Relaxed surfaces of Li3LuO3 (R-3)

Miller indices refer to the conventional cell with roughly a = 5.7 Å, c = 15.7 Å. A slab's termination, or an adsorbate's site, needn't be the most stable one. Unless it was free, the lattice is the bulk crystal's, which may come from another functional.

A (0001) slab (12 Li, 4 Lu and 12 O atoms), relaxed in r2SCAN:
28
Lattice="5.6933 0 0 -2.8466 4.9305 0 0 0 24.3122" pbc="T T F"
Li -0.828 1.456 7.678
Li 2 3.486 7.678
Li -1.172 4.919 7.678
O 3.596 0.004 8.223
O 1.052 1.814 8.223
O 3.892 3.112 8.223
Lu 2.847 1.644 9.533
Lu 0 3.287 9.573
O -1.05 1.851 10.884
O 1.768 3.096 10.884
O -0.719 4.914 10.884
Li 4.063 0.101 11.479
Li 0.903 1.361 11.479
Li 3.574 3.468 11.479
Li -0.903 1.926 12.833
Li 1.631 3.186 12.833
Li -0.727 4.75 12.833
O 3.925 0.191 13.429
O 1.05 1.436 13.429
O 3.565 3.304 13.429
Lu 0 0 14.74
Lu 2.847 1.644 14.779
O 1.801 0.175 16.09
O 4.641 1.473 16.09
O 2.097 3.283 16.09
Li 0.828 1.831 16.634
Li -1.675 3.298 16.634
Li 0.847 4.732 16.634

A (11-23) slab (30 Li, 10 Lu and 30 O atoms), relaxed in r2SCAN:
70
Lattice="6.1615 0 0 2.6303 9.5038 0 0 0 27.1092" pbc="T T F"
Li 1.691 1.199 7.704
Li 1.536 4.669 7.887
Li 3.473 7.762 8.009
O 2.096 6.463 8.223
O 1.052 2.906 8.323
O 2.782 9.489 8.444
O 3.382 0.749 8.472
Lu 7.016 8.237 8.584
Lu 5.302 1.988 8.651
Li 3.896 5.632 8.723
O 4.106 3.75 8.934
O 5.067 7.369 8.864
Li 2.68 2.551 9.205
Li 4.537 9.238 9.471
Li 1.808 6.176 10.109
Li 7.01 3.461 10.316
Li 8.551 9.471 10.529
O 5.639 1.987 10.74
O 7.289 8.021 10.694
Lu 5.277 7.023 11.039
Lu 4.348 3.918 11.065
O 6.305 5.087 11.074
O 3.375 5.864 11.145
O 4.047 8.926 11.339
O 2.399 2.977 11.374
Li 1.198 1.483 11.557
Li 2.673 7.506 11.854
Li 1.823 4.797 12.022
Li 5.217 1.772 12.621
Li 6.998 8.596 12.774
Li 5.88 5.083 13.055
O 5.671 7.172 13.213
O 4.658 3.593 13.305
Lu 4.387 9.017 13.52
O 3.679 0.711 13.559
O 0.753 1.473 13.55
Lu 2.676 2.671 13.589
O 2.405 8.095 13.804
O 1.391 4.516 13.896
Li 7.344 6.605 14.054
Li 6.226 3.092 14.335
Li 5.377 0.412 14.488
Li 5.239 6.891 15.088
Li 4.389 4.182 15.255
Li 3.234 0.701 15.552
O 4.664 8.711 15.735
O 3.015 2.762 15.77
O 3.688 5.824 15.964
O 6.919 6.601 16.035
Lu 2.714 7.77 16.044
Lu 1.785 4.664 16.07
O 4.954 0.197 16.369
O 5.935 3.667 16.415
Li 4.673 2.217 16.58
Li 6.214 8.227 16.793
Li 5.254 5.512 17
Li 2.525 2.45 17.638
Li 4.383 9.136 17.904
O 1.996 4.319 18.246
O 2.956 7.938 18.175
Li 3.167 6.056 18.386
Lu 5.291 0.196 18.458
Lu 6.208 3.451 18.526
O 1.05 1.435 18.638
O 4.281 2.199 18.665
O 6.011 8.782 18.786
O 4.967 5.225 18.886
Li 3.59 3.925 19.101
Li 5.526 7.018 19.222
Li 2.741 0.985 19.405

A (0001) slab (18 Li, 6 Lu and 18 O atoms), relaxed in r2SCAN with the first 20 atoms held:
42
Lattice="5.6933 0 0 -2.8466 4.9305 0 0 0 29.5237" pbc="T T F"
Li 4.062 0.107 11.481
Li 0.908 1.359 11.481
Li 3.57 3.464 11.481
Li -0.908 1.928 12.831
Li 1.631 3.18 12.831
Li -0.723 4.753 12.831
O 3.927 0.188 13.429
O 1.046 1.436 13.429
O 3.567 3.307 13.429
Lu 0 0 14.726
Lu 2.847 1.644 14.797
O 1.801 0.208 16.095
O 4.613 1.456 16.095
O 2.126 3.267 16.095
Li 0.723 1.821 16.692
Li -1.631 3.394 16.692
Li 0.908 4.646 16.692
Li 1.939 0.284 18.043
Li 4.478 1.537 18.043
Li 2.123 3.11 18.043
Li -0.827 1.456 7.678
Li 1.999 3.487 7.678
Li -1.173 4.919 7.678
O 3.596 0.004 8.223
O 1.052 1.814 8.223
O 3.892 3.112 8.223
Lu 2.847 1.644 9.532
Lu 0 3.287 9.574
O -1.051 1.852 10.884
O 1.769 3.095 10.884
O -0.718 4.915 10.884
O 0.718 1.659 18.64
O -1.769 3.479 18.64
O 1.051 4.722 18.64
Lu 0 3.287 19.95
Lu 0 0 19.992
O -0.749 1.639 21.301
O 1.802 3.462 21.301
O -1.052 4.76 21.301
Li 3.673 0.188 21.846
Li 1.173 1.655 21.846
Li 3.694 3.087 21.846
